Relaxed crystal structures

Nb5Pd (Cmmm), relaxed in r2SCAN:
{"group": "Cmmm", "cell": {"a": 4.658, "b": 13.516, "c": 3.319}, "sites": [["Nb", "2a", 0, 0, 0], ["Nb", "4i", 0, 0.3313, 0], ["Nb", "4j", 0, 0.1631, 0.5], ["Pd", "2c", 0.5, 0, 0.5]]}

Nb2MnPd (I4/mmm), relaxed in r2SCAN:
{"group": "I4/mmm", "cell": {"a": 4.943, "c": 5.412}, "sites": [["Nb", "4d", 0, 0.5, 0.25], ["Mn", "2a", 0, 0, 0], ["Pd", "2b", 0, 0, 0.5]]}

Nb3Mn2Pd (I41/amd), relaxed in r2SCAN:
{"group": "I4_1/amd", "origin": 2, "cell": {"a": 8.05, "c": 12.104}, "sites": [["Nb", "8e", 0, 0.25, 0.1674], ["Nb", "16g", 0.3219, 0.5719, 0.875], ["Mn", "16h", 0, 0.0732, 0.7955], ["Pd", "8c", 0, 0, 0]]}

Nb3Fe2Pd (Fd-3m), relaxed in r2SCAN:
{"group": "Fd-3m", "origin": 2, "cell": {"a": 11.48}, "sites": [["Nb", "48f", 0.3172, 0.125, 0.125], ["Fe", "32e", 0.2863, 0.2863, 0.2863], ["Pd", "16d", 0.5, 0.5, 0.5]]}

Nb3Fe2Pd (Fd-3m), relaxed in PBEsol:
{"group": "Fd-3m", "origin": 2, "cell": {"a": 11.259}, "sites": [["Nb", "48f", 0.3181, 0.125, 0.125], ["Fe", "32e", 0.2778, 0.2778, 0.2778], ["Pd", "16d", 0.5, 0.5, 0.5]]}

Nb7Mn4Pd2 (C2/m), relaxed in r2SCAN:
{"group": "C2/m", "cell": {"a": 8.896, "b": 5.07, "c": 9.82, "beta": 107.51}, "sites": [["Nb", "2a", 0, 0, 0], ["Nb", "4i", 0.1708, 0, 0.4961], ["Nb", "4i", 0.35, 0, 0.0503], ["Nb", "4i", 0.4566, 0, 0.3677], ["Pd", "4i", 0.9144, 0, 0.2366], ["Mn", "8j", 0.1653, 0.2571, 0.2299]]}

Nb5Mn4Pd (C2), relaxed in r2SCAN:
{"group": "C2", "cell": {"a": 8.841, "b": 5.045, "c": 14.562, "beta": 101.61}, "sites": [["Nb", "4c", 0.0313, 0, 0.0945], ["Nb", "4c", 0.0886, 0.0176, 0.2672], ["Nb", "4c", 0.1101, 0.4956, 0.8214], ["Nb", "4c", 0.1566, 0.0241, 0.464], ["Nb", "4c", 0.2274, 0.495, 0.1789], ["Mn", "4c", 0.1191, 0.5127, 0.3538], ["Mn", "4c", 0.1311, 0.7494, 0.6467], ["Mn", "4c", 0.1373, 0.2387, 0.6462], ["Mn", "4c", 0.2489, 0.25, 0.0001], ["Pd", "2a", 0, 0.5015, 0], ["Pd", "2b", 0, 0.5095, 0.5]]}

Nb5Mn4Pd (C2/m), relaxed in PBEsol:
{"group": "C2/m", "cell": {"a": 8.528, "b": 4.846, "c": 14.302, "beta": 101.54}, "sites": [["Pd", "2a", 0, 0, 0], ["Pd", "2c", 0, 0, 0.5], ["Nb", "4i", 0.3433, 0, 0.0334], ["Nb", "4i", 0.4061, 0, 0.2253], ["Nb", "4i", 0.1072, 0, 0.3184], ["Nb", "4i", 0.7704, 0, 0.3211], ["Nb", "4i", 0.4692, 0, 0.4082], ["Mn", "4i", 0.8798, 0, 0.1465], ["Mn", "8j", 0.1352, 0.2662, 0.1455], ["Mn", "4f", 0.25, 0.25, 0.5]]}

Nb6MnPd (Pm-3), relaxed in r2SCAN:
{"group": "Pm-3", "cell": {"a": 5.164}, "sites": [["Mn", "1a", 0, 0, 0], ["Pd", "1b", 0.5, 0.5, 0.5], ["Nb", "6f", 0.2487, 0, 0.5]]}

Nb5Fe4Pd (C2/m), relaxed in r2SCAN:
{"group": "C2/m", "cell": {"a": 8.654, "b": 4.941, "c": 14.452, "beta": 101.5}, "sites": [["Pd", "2a", 0, 0, 0], ["Pd", "2c", 0, 0, 0.5], ["Nb", "4i", 0.3423, 0, 0.0271], ["Nb", "4i", 0.4112, 0, 0.2316], ["Nb", "4i", 0.1089, 0, 0.3198], ["Nb", "4i", 0.7712, 0, 0.3203], ["Nb", "4i", 0.4702, 0, 0.4091], ["Fe", "4i", 0.8797, 0, 0.1474], ["Fe", "8j", 0.1349, 0.2551, 0.1474], ["Fe", "4f", 0.25, 0.25, 0.5]]}

Nb5Fe4Pd (C2/m), relaxed in r2SCAN:
{"group": "C2/m", "cell": {"a": 8.616, "b": 5.039, "c": 14.267, "beta": 101.56}, "sites": [["Fe", "2a", 0, 0, 0], ["Fe", "2c", 0, 0, 0.5], ["Nb", "4i", 0.3431, 0, 0.03], ["Nb", "4i", 0.4094, 0, 0.2307], ["Nb", "4i", 0.1032, 0, 0.3168], ["Nb", "4i", 0.7724, 0, 0.3136], ["Nb", "4i", 0.4689, 0, 0.4069], ["Fe", "4i", 0.8796, 0, 0.1427], ["Fe", "8j", 0.1307, 0.2514, 0.1424], ["Pd", "4f", 0.25, 0.25, 0.5]]}

Nb5Fe4Pd (C2/m), relaxed in PBEsol:
{"group": "C2/m", "cell": {"a": 8.518, "b": 4.938, "c": 13.871, "beta": 101.87}, "sites": [["Fe", "2a", 0, 0, 0], ["Fe", "2c", 0, 0, 0.5], ["Nb", "4i", 0.3424, 0, 0.0277], ["Nb", "4i", 0.4068, 0, 0.2213], ["Nb", "4i", 0.1029, 0, 0.3148], ["Nb", "4i", 0.7746, 0, 0.3159], ["Nb", "4i", 0.4684, 0, 0.405], ["Fe", "4i", 0.8801, 0, 0.1416], ["Fe", "8j", 0.1305, 0.2506, 0.142], ["Pd", "4f", 0.25, 0.25, 0.5]]}
